Relaxed point defects in CuAsS (Pnma)

Each is one defect in a periodic cell, named by the atoms that it adds and removes. Nearby atoms may have rearranged, and its site needn't be the most stable one. Unless it was free, the lattice is the bulk crystal's, which may come from another functional.

One Cu vacancy (As24Cu23S24, charge -1), loosely relaxed in r2SCAN+rVV10:
71
Lattice="0 0 -10.7709 0 -11.25 0 -11.2975 0 0" pbc="T T T"
Cu -9.359 -6.608 -10.448
Cu -9.354 -2.785 -10.443
As -5.499 -6.573 -9.955
As -5.498 -2.808 -9.954
As -5.481 -10.313 -9.924
S -1.837 -10.301 -9.836
S -1.897 -6.549 -9.846
S -1.896 -2.793 -9.841
S -7.542 -10.317 -9.067
As -11.027 -10.304 -8.962
S -7.57 -6.569 -9.026
S -7.567 -2.819 -9.022
As -11.139 -6.562 -8.888
As -11.135 -2.8 -8.89
Cu -3.632 -10.294 -8.435
Cu -3.682 -6.556 -8.447
Cu -3.682 -2.804 -8.442
Cu -7.596 -8.474 -7.751
Cu -7.597 -0.907 -7.753
Cu -7.618 -4.691 -7.725
As -0.123 -8.477 -7.289
As -0.151 -4.682 -7.257
As -0.121 -0.893 -7.291
S -3.746 -8.422 -7.142
S -3.749 -4.679 -7.145
S -3.744 -0.923 -7.149
S -9.372 -8.448 -6.316
S -9.391 -4.701 -6.305
S -9.37 -0.945 -6.318
As -5.813 -8.434 -6.195
As -5.812 -4.681 -6.196
As -5.811 -0.937 -6.2
Cu -1.941 -8.437 -5.78
Cu -1.963 -4.673 -5.753
Cu -1.941 -0.912 -5.783
Cu -9.334 -10.317 -5.009
Cu -9.335 -6.579 -5.012
Cu -9.334 -2.813 -5.02
As -5.502 -10.316 -4.557
As -5.499 -6.56 -4.558
As -5.497 -2.811 -4.56
S -1.909 -10.297 -4.463
S -1.896 -6.557 -4.474
S -1.899 -2.785 -4.474
S -7.562 -10.326 -3.603
S -7.562 -6.58 -3.607
S -7.562 -2.816 -3.614
As -11.155 -10.308 -3.506
As -11.144 -6.575 -3.506
As -11.143 -2.799 -3.513
Cu -3.675 -6.56 -3.058
Cu -3.676 -2.796 -3.058
Cu -3.684 -10.299 -3.047
Cu -7.676 -8.446 -2.29
Cu -7.615 -4.692 -2.321
Cu -7.671 -0.954 -2.29
As -0.127 -8.44 -1.863
As -0.152 -4.687 -1.887
As -0.128 -0.938 -1.866
S -3.733 -4.675 -1.764
S -3.749 -0.924 -1.752
S -3.751 -8.423 -1.746
S -9.438 -8.519 -0.877
S -9.402 -4.698 -0.925
S -9.434 -0.885 -0.882
As -5.823 -8.454 -0.809
As -5.798 -4.686 -0.815
As -5.818 -0.926 -0.808
Cu -1.959 -8.436 -0.366
Cu -1.955 -4.67 -0.363
Cu -1.958 -0.922 -0.372

One As vacancy (As23Cu24S24, charge -1), relaxed in r2SCAN+rVV10:
71
Lattice="0 0 -10.7709 0 -11.25 0 -11.2975 0 0" pbc="T T T"
Cu -9.01 -10.334 -10.742
Cu -9.358 -2.864 -10.368
Cu -9.39 -6.558 -10.343
As -5.514 -10.315 -9.882
As -5.505 -6.562 -9.938
As -5.477 -2.824 -9.944
S -1.92 -6.537 -9.838
S -1.87 -2.756 -9.829
S -1.759 -10.235 -9.746
S -7.628 -10.352 -9.003
S -7.573 -6.591 -8.993
S -7.548 -2.842 -9.007
As -11.188 -6.673 -8.828
As -11.128 -2.71 -8.832
Cu -3.595 -10.263 -8.487
Cu -3.687 -6.549 -8.415
Cu -3.652 -2.778 -8.421
Cu -7.671 -8.481 -7.693
Cu -7.645 -4.714 -7.7
Cu -7.65 -0.984 -7.688
As -0.029 -0.624 -7.481
As -0.196 -8.71 -7.436
As -0.187 -4.678 -7.289
S -3.752 -8.43 -7.129
S -3.747 -4.665 -7.126
S -3.681 -0.897 -7.14
S -9.487 -8.465 -6.344
S -9.439 -4.723 -6.311
S -9.397 -0.999 -6.266
As -5.819 -8.449 -6.206
As -5.815 -4.678 -6.189
As -5.77 -0.932 -6.227
Cu -1.766 -0.885 -5.891
Cu -1.901 -8.459 -5.801
Cu -1.945 -4.649 -5.729
Cu -9.325 -10.318 -5.066
Cu -9.365 -6.604 -5.042
Cu -9.34 -2.861 -4.986
As -5.507 -10.315 -4.561
As -5.522 -6.566 -4.566
As -5.488 -2.795 -4.565
S -1.895 -6.566 -4.498
S -1.882 -2.744 -4.494
S -1.921 -10.317 -4.436
S -7.571 -10.345 -3.61
S -7.588 -6.607 -3.623
S -7.547 -2.852 -3.601
As -11.157 -10.308 -3.514
As -11.164 -6.582 -3.507
As -11.154 -2.799 -3.496
Cu -3.677 -6.537 -3.072
Cu -3.639 -2.77 -3.064
Cu -3.697 -10.296 -3.026
Cu -7.657 -8.476 -2.3
Cu -7.625 -4.733 -2.309
Cu -7.615 -0.966 -2.306
As -0.234 -8.444 -1.866
As -0.165 -4.68 -1.872
As -0.202 -0.915 -1.857
S -3.776 -8.4 -1.765
S -3.706 -4.654 -1.762
S -3.726 -0.915 -1.727
S -9.463 -8.403 -0.915
S -9.413 -4.717 -0.915
S -9.428 -1.018 -0.931
As -5.821 -8.451 -0.786
As -5.783 -4.694 -0.819
As -5.79 -0.936 -0.786
Cu -2.026 -8.477 -0.294
Cu -1.94 -4.645 -0.322
Cu -1.972 -0.816 -0.25

One As vacancy (As23Cu24S24, charge -3), relaxed in r2SCAN+rVV10:
71
Lattice="0 0 -10.7709 0 -11.25 0 -11.2975 0 0" pbc="T T T"
Cu -9.005 -10.339 -10.76
Cu -9.406 -6.536 -10.313
Cu -9.402 -2.872 -10.324
As -5.508 -10.301 -9.859
As -5.499 -6.551 -9.932
As -5.503 -2.803 -9.926
S -1.848 -10.309 -9.801
S -1.893 -6.562 -9.833
S -1.889 -2.799 -9.841
S -7.639 -10.346 -9.016
S -7.577 -6.599 -8.993
S -7.582 -2.841 -8.986
As -11.171 -6.684 -8.778
As -11.163 -2.713 -8.785
Cu -3.625 -10.281 -8.453
Cu -3.675 -6.573 -8.432
Cu -3.666 -2.776 -8.436
Cu -7.666 -8.479 -7.681
Cu -7.661 -4.721 -7.689
Cu -7.644 -0.954 -7.677
As -0.037 -0.552 -7.558
As -0.083 -8.767 -7.466
As -0.188 -4.693 -7.301
S -3.69 -8.421 -7.107
S -3.752 -4.667 -7.147
S -3.682 -0.902 -7.129
S -9.421 -8.418 -6.26
S -9.44 -4.689 -6.283
S -9.412 -0.942 -6.28
As -5.797 -8.465 -6.229
As -5.824 -4.709 -6.205
As -5.777 -0.949 -6.231
Cu -1.79 -8.44 -5.868
Cu -1.745 -0.882 -5.936
Cu -1.955 -4.655 -5.764
Cu -9.319 -10.308 -5.011
Cu -9.36 -6.56 -4.976
Cu -9.354 -2.796 -4.999
As -5.487 -10.334 -4.577
As -5.506 -6.595 -4.58
As -5.502 -2.828 -4.582
S -1.892 -10.297 -4.462
S -1.9 -6.562 -4.49
S -1.892 -2.738 -4.506
S -7.542 -10.319 -3.594
S -7.555 -6.568 -3.594
S -7.556 -2.817 -3.604
As -11.154 -10.309 -3.501
As -11.171 -6.566 -3.493
As -11.163 -2.797 -3.509
Cu -3.679 -6.57 -3.075
Cu -3.668 -2.811 -3.085
Cu -3.672 -10.315 -3.049
Cu -7.633 -8.448 -2.289
Cu -7.617 -4.687 -2.303
Cu -7.635 -0.939 -2.29
As -0.226 -8.446 -1.857
As -0.176 -4.689 -1.869
As -0.232 -0.939 -1.866
S -3.77 -8.429 -1.764
S -3.725 -4.687 -1.768
S -3.775 -0.951 -1.769
S -9.451 -8.389 -0.91
S -9.417 -4.71 -0.915
S -9.458 -1.031 -0.922
As -5.811 -8.44 -0.771
As -5.793 -4.67 -0.8
As -5.811 -0.91 -0.772
Cu -1.999 -8.491 -0.304
Cu -1.951 -4.68 -0.334
Cu -2.009 -0.872 -0.309

One As vacancy (As23Cu24S24, charge -2, atomic moments summing to 0.8 μB), relaxed in r2SCAN+rVV10:
71
Lattice="0 0 -10.7709 0 -11.25 0 -11.2975 0 0" pbc="T T T"
Cu -9.007 -10.335 -10.752
Cu -9.364 -2.866 -10.357
Cu -9.402 -6.548 -10.327
As -5.515 -10.309 -9.873
As -5.51 -6.559 -9.933
As -5.487 -2.817 -9.934
S -1.792 -10.262 -9.77
S -1.91 -6.545 -9.835
S -1.874 -2.771 -9.835
S -7.635 -10.35 -9.007
S -7.581 -6.595 -8.987
S -7.56 -2.841 -8.993
As -11.183 -6.676 -8.803
As -11.135 -2.711 -8.819
Cu -3.608 -10.266 -8.483
Cu -3.686 -6.559 -8.424
Cu -3.653 -2.773 -8.426
Cu -7.669 -8.482 -7.684
Cu -7.652 -4.718 -7.69
Cu -7.645 -0.97 -7.679
As -0.025 -0.598 -7.513
As -0.151 -8.739 -7.449
As -0.192 -4.683 -7.293
S -3.724 -8.426 -7.12
S -3.749 -4.665 -7.139
S -3.675 -0.893 -7.137
S -9.459 -8.448 -6.308
S -9.442 -4.719 -6.297
S -9.401 -0.983 -6.266
As -5.808 -8.452 -6.215
As -5.817 -4.687 -6.194
As -5.768 -0.939 -6.231
Cu -1.748 -0.887 -5.91
Cu -1.856 -8.455 -5.825
Cu -1.954 -4.65 -5.744
Cu -9.322 -10.317 -5.044
Cu -9.363 -6.598 -5.01
Cu -9.348 -2.846 -4.987
As -5.5 -10.325 -4.57
As -5.516 -6.576 -4.574
As -5.499 -2.808 -4.571
S -1.9 -6.565 -4.494
S -1.887 -2.742 -4.498
S -1.905 -10.314 -4.446
S -7.559 -10.335 -3.603
S -7.573 -6.597 -3.611
S -7.554 -2.842 -3.598
As -11.151 -10.305 -3.508
As -11.169 -6.575 -3.501
As -11.159 -2.799 -3.5
Cu -3.681 -6.545 -3.074
Cu -3.654 -2.771 -3.076
Cu -3.686 -10.303 -3.04
Cu -7.653 -8.468 -2.293
Cu -7.62 -4.724 -2.306
Cu -7.62 -0.957 -2.3
As -0.237 -8.444 -1.862
As -0.172 -4.686 -1.872
As -0.214 -0.924 -1.864
S -3.777 -8.411 -1.769
S -3.713 -4.658 -1.771
S -3.743 -0.923 -1.74
S -9.464 -8.395 -0.912
S -9.416 -4.716 -0.918
S -9.44 -1.021 -0.931
As -5.82 -8.444 -0.783
As -5.785 -4.684 -0.812
As -5.799 -0.925 -0.78
Cu -2.022 -8.479 -0.301
Cu -1.946 -4.656 -0.329
Cu -1.978 -0.833 -0.274

One interstitial Cu atom (As24Cu25S24, charge -1), loosely relaxed in r2SCAN+rVV10:
73
Lattice="0 0 -10.7709 0 -11.25 0 -11.2975 0 0" pbc="T T T"
Cu -9.333 -2.851 -10.468
Cu -9.384 -10.336 -10.443
Cu -7.466 -8.584 -10.375
Cu -9.328 -6.649 -10.424
As -5.534 -10.216 -9.955
As -5.482 -6.611 -9.964
As -5.496 -2.792 -9.987
S -1.987 -10.381 -9.761
S -1.942 -6.462 -9.766
S -1.903 -2.788 -9.844
S -7.567 -2.825 -9.043
S -7.697 -10.454 -8.882
As -11.18 -10.324 -8.918
As -11.143 -6.575 -8.906
S -7.596 -6.507 -8.933
As -11.113 -2.816 -8.946
Cu -3.704 -2.786 -8.469
Cu -3.763 -10.291 -8.373
Cu -3.725 -6.541 -8.38
Cu -7.674 -8.467 -7.739
Cu -7.635 -4.609 -7.652
Cu -7.648 -1.087 -7.587
As -0.181 -8.45 -7.277
As -0.127 -4.671 -7.307
As -0.142 -0.978 -7.305
S -3.794 -4.636 -7.156
S -3.774 -8.414 -7.108
S -3.795 -0.943 -7.144
S -9.443 -8.431 -6.296
S -9.409 -4.694 -6.272
As -5.841 -8.438 -6.183
As -5.825 -4.673 -6.155
S -9.438 -0.94 -6.237
As -5.817 -0.953 -6.134
Cu -1.955 -4.554 -5.871
Cu -1.959 -1.055 -5.847
Cu -1.972 -8.428 -5.737
Cu -9.347 -10.281 -4.979
Cu -9.364 -6.574 -4.977
Cu -9.355 -2.824 -4.974
S -1.832 -10.41 -4.643
S -1.856 -6.439 -4.646
As -5.502 -10.295 -4.529
As -5.519 -6.576 -4.541
As -5.512 -2.818 -4.509
S -1.937 -2.81 -4.426
S -7.558 -10.266 -3.589
S -7.572 -6.601 -3.598
S -7.578 -2.822 -3.566
As -11.199 -10.255 -3.501
As -11.219 -6.581 -3.51
As -11.172 -2.801 -3.488
Cu -3.574 -10.334 -3.171
Cu -3.6 -6.516 -3.177
Cu -3.706 -2.803 -2.996
Cu -7.624 -4.726 -2.31
Cu -7.629 -0.904 -2.326
Cu -7.422 -8.415 -2.197
S -2.847 -8.42 -2.193
As -0.534 -8.419 -1.876
As -0.172 -4.697 -1.889
As -0.181 -0.907 -1.9
S -3.751 -4.718 -1.767
S -3.769 -0.881 -1.772
S -9.344 -8.481 -1.009
S -9.427 -0.969 -0.951
As -5.426 -8.413 -0.913
S -9.418 -4.747 -0.933
As -5.809 -4.715 -0.8
As -5.828 -0.868 -0.799
Cu -1.967 -4.655 -0.384
Cu -1.981 -0.934 -0.391
Cu -2.157 -8.423 -0.008

One interstitial Cu atom (As24Cu25S24, charge -3), loosely relaxed in r2SCAN+rVV10:
73
Lattice="0 0 -10.7709 0 -11.25 0 -11.2975 0 0" pbc="T T T"
Cu -9.138 -6.623 -10.651
Cu -9.088 -10.259 -10.644
Cu -9.303 -2.811 -10.397
As -5.664 -10.222 -10.073
As -5.577 -6.796 -10.067
As -5.46 -2.842 -10.001
S -1.966 -10.294 -9.765
S -1.952 -6.559 -9.772
S -1.865 -2.799 -9.842
Cu -7.442 -8.388 -9.667
As -10.974 -10.279 -8.98
As -10.967 -6.57 -8.955
S -7.514 -2.788 -9.012
As -11.103 -2.814 -8.896
Cu -3.851 -10.284 -8.576
S -8.417 -10.229 -8.47
S -8.426 -6.562 -8.477
Cu -3.805 -6.606 -8.535
Cu -3.666 -2.823 -8.473
Cu -7.667 -4.611 -7.673
Cu -7.624 -0.933 -7.699
As -0.18 -8.431 -7.327
As -0.107 -4.703 -7.301
As -0.082 -0.908 -7.319
Cu -7.867 -8.394 -7.195
S -3.799 -8.446 -7.18
S -3.716 -4.721 -7.211
S -3.707 -0.905 -7.232
As -5.78 -4.698 -6.275
As -5.752 -0.936 -6.274
As -5.809 -8.435 -6.167
S -9.446 -4.558 -6.193
S -9.409 -1.025 -6.22
S -9.717 -8.426 -5.929
Cu -2.017 -8.434 -5.789
Cu -1.933 -4.654 -5.805
Cu -1.926 -0.979 -5.843
Cu -9.301 -10.423 -4.967
Cu -9.341 -6.426 -4.968
Cu -9.369 -2.774 -4.843
As -5.41 -10.357 -4.605
S -1.785 -10.347 -4.562
As -5.433 -6.531 -4.598
As -5.453 -2.827 -4.639
S -1.825 -6.531 -4.53
S -1.872 -2.804 -4.483
S -7.462 -10.378 -3.661
S -7.493 -6.529 -3.671
S -7.483 -2.834 -3.626
As -11.105 -10.324 -3.442
As -11.134 -6.502 -3.432
As -11.17 -2.779 -3.402
Cu -3.552 -10.417 -3.141
Cu -3.601 -6.527 -3.101
Cu -3.673 -2.865 -3.105
Cu -7.305 -8.446 -2.491
Cu -7.548 -4.688 -2.327
Cu -7.51 -0.976 -2.33
S -3.36 -8.479 -1.987
As -0.057 -8.423 -1.803
S -3.719 -4.693 -1.77
As -0.186 -4.67 -1.789
S -3.635 -1.005 -1.821
As -0.154 -0.907 -1.781
S -9.148 -8.445 -1.163
As -5.433 -8.491 -1.015
S -9.351 -4.661 -0.967
S -9.313 -0.975 -0.97
As -5.793 -4.814 -0.773
As -5.711 -0.901 -0.824
Cu -1.877 -8.43 -0.275
Cu -2 -4.731 -0.296
Cu -1.973 -0.877 -0.293

One interstitial Cu atom (As24Cu25S24, charge -2, atomic moments summing to 0.7 μB), loosely relaxed in r2SCAN+rVV10:
73
Lattice="0 0 -10.7709 0 -11.25 0 -11.2975 0 0" pbc="T T T"
Cu -9.188 -10.269 -10.625
Cu -9.178 -6.635 -10.612
Cu -9.312 -2.832 -10.406
As -5.503 -10.105 -10.086
As -5.509 -6.771 -10.076
As -5.479 -2.808 -9.973
S -1.971 -10.274 -9.792
S -1.965 -6.555 -9.774
S -1.875 -2.792 -9.839
Cu -7.285 -8.452 -9.653
As -11.051 -10.306 -8.988
As -11.045 -6.596 -8.981
S -7.534 -2.822 -9.014
As -11.106 -2.824 -8.908
S -8.302 -10.279 -8.549
Cu -3.78 -10.279 -8.489
S -8.286 -6.621 -8.535
Cu -3.785 -6.594 -8.478
Cu -3.671 -2.806 -8.466
Cu -7.644 -4.649 -7.683
Cu -7.622 -0.982 -7.689
As -0.174 -8.453 -7.322
As -0.102 -4.721 -7.318
As -0.095 -0.931 -7.312
Cu -7.851 -8.458 -7.225
S -3.727 -4.691 -7.202
S -3.722 -0.914 -7.201
S -3.784 -8.433 -7.138
As -5.785 -4.695 -6.255
S -9.426 -4.592 -6.231
S -9.408 -1.033 -6.234
As -5.773 -0.94 -6.249
As -5.812 -8.448 -6.147
S -9.684 -8.444 -5.956
Cu -1.986 -8.435 -5.774
Cu -1.93 -4.638 -5.827
Cu -1.93 -0.983 -5.82
Cu -9.3 -10.436 -4.973
Cu -9.328 -6.445 -4.979
Cu -9.369 -2.806 -4.871
As -5.424 -10.361 -4.588
S -1.791 -10.35 -4.551
As -5.441 -6.534 -4.596
S -1.803 -6.515 -4.554
As -5.475 -2.823 -4.618
S -1.904 -2.809 -4.465
S -7.496 -6.521 -3.66
S -7.477 -10.371 -3.645
S -7.508 -2.83 -3.611
As -11.106 -10.336 -3.453
As -11.12 -6.494 -3.451
As -11.181 -2.787 -3.429
Cu -3.56 -10.401 -3.132
Cu -3.584 -6.481 -3.143
Cu -3.699 -2.818 -3.077
Cu -7.318 -8.437 -2.48
Cu -7.562 -4.686 -2.311
Cu -7.58 -0.969 -2.321
S -3.311 -8.436 -2.032
As -0.035 -8.419 -1.829
S -3.724 -4.674 -1.767
As -0.189 -4.669 -1.8
S -3.746 -0.956 -1.765
As -0.204 -0.924 -1.804
S -9.15 -8.45 -1.138
As -5.371 -8.435 -1.08
S -9.368 -4.686 -0.959
S -9.385 -0.984 -0.959
As -5.79 -4.763 -0.775
As -5.809 -0.862 -0.779
Cu -1.848 -8.408 -0.306
Cu -1.996 -4.714 -0.301
Cu -2.018 -0.881 -0.303

One interstitial As atom (As25Cu24S24, charge +1), loosely relaxed in r2SCAN+rVV10:
73
Lattice="0 0 -10.7709 0 -11.25 0 -11.2975 0 0" pbc="T T T"
Cu -9.566 -10.32 -10.634
Cu -9.358 -6.556 -10.453
Cu -9.378 -2.802 -10.46
As -5.339 -10.228 -10.154
As -5.475 -6.544 -9.99
As -5.48 -2.759 -9.997
S -1.907 -6.574 -9.862
S -1.91 -2.777 -9.864
S -1.938 -10.312 -9.826
As -7.609 -9.974 -9.459
S -7.574 -6.494 -9.072
S -7.58 -2.863 -9.104
As -11.168 -10.325 -8.913
As -11.152 -6.579 -8.919
As -11.154 -2.801 -8.919
Cu -3.68 -6.559 -8.452
Cu -3.692 -2.809 -8.469
Cu -3.712 -10.313 -8.406
Cu -7.657 -8.251 -7.709
Cu -7.578 -4.643 -7.703
S -7.244 -10.535 -7.43
Cu -7.756 -1.512 -7.384
As -0.192 -8.435 -7.294
As -0.142 -4.692 -7.301
As -0.25 -0.971 -7.287
S -3.777 -8.42 -7.162
S -3.722 -4.673 -7.177
S -3.796 -0.954 -7.157
S -9.385 -4.732 -6.355
S -9.484 -8.382 -6.284
As -5.762 -4.704 -6.192
S -9.603 -1.056 -6.166
As -5.784 -8.348 -6.134
As -5.763 -1.119 -6.075
Cu -1.994 -8.412 -5.781
Cu -1.939 -4.647 -5.796
Cu -2.037 -0.956 -5.747
Cu -9.37 -10.308 -5.069
Cu -9.353 -6.532 -4.989
Cu -9.311 -2.952 -4.976
As -5.539 -10.325 -4.574
S -1.927 -10.301 -4.523
As -5.45 -6.518 -4.528
S -1.897 -6.521 -4.534
As -5.406 -2.951 -4.475
S -1.875 -2.811 -4.469
As -11.182 -10.301 -3.558
S -7.598 -10.319 -3.649
S -7.546 -6.548 -3.643
S -7.512 -2.863 -3.615
As -11.181 -6.538 -3.526
As -11.138 -2.849 -3.491
Cu -3.693 -10.301 -3.096
Cu -3.613 -6.497 -3.083
Cu -3.584 -2.872 -2.998
Cu -7.62 -8.432 -2.384
Cu -7.608 -0.959 -2.398
Cu -7.62 -4.715 -2.308
S -3.663 -8.392 -1.877
As -0.214 -8.422 -1.945
As -0.186 -4.699 -1.866
As -0.173 -0.935 -1.925
S -3.71 -0.941 -1.836
S -3.706 -4.708 -1.703
S -9.452 -8.393 -1.038
As -5.719 -8.384 -0.958
S -9.402 -0.971 -1.01
S -9.422 -4.688 -0.947
As -5.772 -0.907 -0.906
As -5.789 -4.662 -0.82
Cu -1.981 -8.459 -0.369
Cu -1.972 -0.908 -0.396
Cu -1.944 -4.676 -0.311

One interstitial As atom (As25Cu24S24, charge -1), loosely relaxed in r2SCAN+rVV10:
73
Lattice="0 0 -10.7709 0 -11.25 0 -11.2975 0 0" pbc="T T T"
Cu -2.238 -8.432 -10.687
Cu -9.273 -10.367 -10.468
Cu -9.274 -6.514 -10.446
Cu -9.366 -2.82 -10.388
As -5.507 -2.824 -9.973
As -5.524 -10.287 -9.947
As -5.524 -6.605 -9.946
S -1.914 -2.796 -9.87
S -1.888 -10.405 -9.715
S -1.888 -6.448 -9.729
S -7.564 -2.813 -9.024
S -7.535 -10.365 -8.919
S -7.528 -6.513 -8.909
As -11.176 -2.812 -8.88
As -11.085 -10.381 -8.792
As -11.091 -6.488 -8.8
Cu -3.699 -2.814 -8.486
Cu -3.719 -10.323 -8.4
Cu -3.716 -6.563 -8.407
Cu -7.636 -8.443 -7.709
Cu -7.614 -4.628 -7.672
Cu -7.591 -0.989 -7.678
As -0.177 -8.435 -7.215
S -3.772 -4.656 -7.17
As -0.212 -4.614 -7.201
S -3.764 -0.978 -7.164
As -0.196 -1.027 -7.202
S -3.773 -8.437 -7.136
S -9.414 -8.44 -6.288
S -9.423 -4.627 -6.311
S -9.402 -0.996 -6.325
As -5.823 -8.425 -6.191
As -5.794 -4.648 -6.175
As -5.787 -0.948 -6.172
Cu -2.018 -8.442 -5.701
Cu -2.036 -4.607 -5.743
Cu -2.018 -1.063 -5.747
Cu -9.359 -10.361 -5.088
Cu -9.361 -6.517 -5.088
Cu -9.346 -2.804 -4.959
S -1.939 -10.397 -4.55
As -5.468 -10.314 -4.57
As -5.465 -6.544 -4.575
S -1.933 -6.496 -4.531
As -5.469 -2.805 -4.514
S -1.949 -2.831 -4.352
S -7.56 -10.446 -3.724
S -7.557 -6.476 -3.725
As -11.17 -10.326 -3.583
As -11.161 -6.538 -3.572
S -7.547 -2.836 -3.603
As -11.16 -2.808 -3.472
Cu -3.641 -10.256 -3.043
Cu -3.648 -6.609 -3.036
Cu -3.706 -2.797 -2.94
Cu -7.578 -8.459 -2.77
Cu -7.605 -4.696 -2.308
Cu -7.6 -0.974 -2.303
As -0.657 -8.437 -2.201
As -0.162 -4.71 -1.878
As -0.162 -0.904 -1.881
S -3.756 -4.713 -1.738
S -3.758 -0.883 -1.732
S -3.692 -8.429 -1.647
As -5.871 -8.446 -0.901
S -9.397 -4.676 -0.944
S -9.397 -0.969 -0.943
S -8.51 -8.433 -0.758
As -5.814 -4.723 -0.787
As -5.816 -0.918 -0.779
Cu -1.963 -4.676 -0.373
Cu -1.961 -0.921 -0.372
As -10.789 -8.449 -0.211

One interstitial As atom (As25Cu24S24, charge -3), loosely relaxed in r2SCAN+rVV10:
73
Lattice="0 0 -10.7709 0 -11.25 0 -11.2975 0 0" pbc="T T T"
Cu -9.173 -6.513 -10.581
Cu -9.348 -2.826 -10.464
Cu -9.34 -10.292 -10.381
As -5.091 -6.489 -10.169
As -5.602 -10.128 -10.018
As -7.024 -7.8 -10.02
As -5.46 -2.765 -9.997
S -1.873 -6.574 -9.751
S -1.871 -2.818 -9.802
S -1.949 -10.35 -9.723
S -7.551 -2.933 -9.089
As -10.992 -6.618 -8.959
S -7.615 -10.578 -8.933
As -11.147 -10.353 -8.863
As -11.093 -2.86 -8.886
Cu -3.845 -10.355 -8.488
Cu -3.694 -2.767 -8.466
S -8.271 -6.474 -8.405
Cu -3.548 -6.547 -8.263
Cu -7.741 -8.624 -7.675
Cu -7.588 -1.174 -7.667
Cu -7.684 -4.528 -7.52
As -0.166 -8.495 -7.252
As -0.144 -4.762 -7.312
As -0.124 -1.001 -7.269
S -3.76 -8.472 -7.138
S -3.747 -4.625 -7.138
S -3.726 -0.93 -7.125
S -9.377 -1.002 -6.289
S -9.494 -8.609 -6.172
As -5.841 -8.482 -6.243
As -5.805 -4.643 -6.181
As -5.788 -0.998 -6.195
S -9.518 -4.621 -6.15
Cu -1.94 -4.715 -5.782
Cu -1.928 -0.994 -5.783
Cu -1.98 -8.442 -5.732
Cu -9.386 -6.62 -5.086
Cu -9.355 -10.459 -4.892
Cu -9.363 -2.762 -4.889
As -5.51 -10.343 -4.599
As -5.479 -6.578 -4.612
S -1.882 -10.37 -4.526
S -1.899 -6.551 -4.466
As -5.47 -2.817 -4.536
S -1.866 -2.833 -4.473
S -7.583 -6.531 -3.745
S -7.532 -10.369 -3.572
S -7.533 -2.804 -3.592
As -11.188 -10.372 -3.458
As -11.153 -6.637 -3.496
As -11.165 -2.821 -3.424
Cu -3.679 -10.43 -3.156
Cu -3.647 -2.747 -3.087
Cu -3.673 -6.532 -3.003
Cu -7.603 -8.423 -2.467
Cu -7.5 -4.718 -2.365
Cu -7.587 -0.98 -2.236
S -3.418 -8.606 -1.875
As -0.143 -4.756 -1.85
As -0.19 -8.509 -1.832
S -3.603 -4.585 -1.796
As -0.239 -0.967 -1.814
S -3.784 -0.936 -1.715
As -5.448 -7.635 -1.56
S -9.377 -8.476 -1.021
S -9.324 -4.668 -1.033
S -9.444 -0.934 -0.935
As -5.692 -4.621 -0.843
As -5.83 -0.851 -0.691
Cu -1.92 -4.731 -0.299
Cu -2.027 -0.929 -0.298
Cu -1.925 -8.468 -0.206

One interstitial As atom (As25Cu24S24, charge -2, atomic moments summing to 0.6 μB), loosely relaxed in r2SCAN+rVV10:
73
Lattice="0 0 -10.7709 0 -11.25 0 -11.2975 0 0" pbc="T T T"
Cu -9.182 -6.536 -10.572
Cu -9.338 -2.816 -10.451
Cu -9.337 -10.31 -10.371
As -5.11 -6.495 -10.163
As -7 -7.873 -10.051
As -5.463 -2.751 -10
As -5.599 -10.16 -9.948
S -1.89 -6.576 -9.759
S -1.88 -2.821 -9.817
S -1.944 -10.352 -9.75
S -7.544 -2.922 -9.082
As -11.017 -6.613 -8.97
S -7.626 -10.59 -8.9
As -11.156 -10.356 -8.871
As -11.106 -2.853 -8.897
Cu -3.805 -10.361 -8.465
Cu -3.694 -2.78 -8.467
S -8.246 -6.515 -8.44
Cu -3.559 -6.564 -8.269
Cu -7.757 -8.636 -7.667
Cu -7.668 -4.557 -7.558
Cu -7.607 -1.184 -7.637
As -0.146 -8.474 -7.263
As -0.123 -4.751 -7.302
As -0.125 -1.003 -7.261
S -3.772 -8.478 -7.133
S -3.749 -4.64 -7.147
S -3.734 -0.947 -7.122
S -9.388 -1.005 -6.267
S -9.489 -8.607 -6.155
As -5.851 -8.482 -6.235
As -5.806 -4.656 -6.189
S -9.485 -4.621 -6.158
As -5.793 -1.001 -6.188
Cu -1.973 -8.438 -5.756
Cu -1.94 -4.685 -5.797
Cu -1.934 -0.99 -5.784
Cu -9.378 -6.615 -5.081
Cu -9.347 -10.46 -4.884
Cu -9.361 -2.772 -4.879
As -5.509 -10.344 -4.594
As -5.496 -6.572 -4.614
S -1.868 -10.36 -4.54
S -1.887 -6.54 -4.503
As -5.468 -2.822 -4.536
S -1.877 -2.827 -4.471
S -7.59 -6.522 -3.721
S -7.527 -10.331 -3.568
S -7.526 -2.795 -3.587
As -11.187 -10.372 -3.458
As -11.156 -6.614 -3.506
As -11.173 -2.825 -3.426
Cu -3.663 -10.411 -3.171
Cu -3.653 -2.747 -3.076
Cu -3.651 -6.527 -3.043
Cu -7.588 -8.401 -2.412
Cu -7.532 -4.697 -2.35
Cu -7.592 -0.951 -2.264
S -3.4 -8.576 -1.904
As -0.194 -8.5 -1.841
As -0.145 -4.749 -1.842
S -3.636 -4.595 -1.79
As -0.22 -0.963 -1.806
S -3.783 -0.919 -1.73
As -5.422 -7.628 -1.551
S -9.386 -8.489 -1.004
S -9.339 -4.671 -0.998
S -9.425 -0.937 -0.933
As -5.721 -4.626 -0.834
As -5.83 -0.835 -0.718
Cu -1.934 -4.73 -0.309
Cu -2.027 -0.939 -0.311
Cu -1.929 -8.469 -0.216
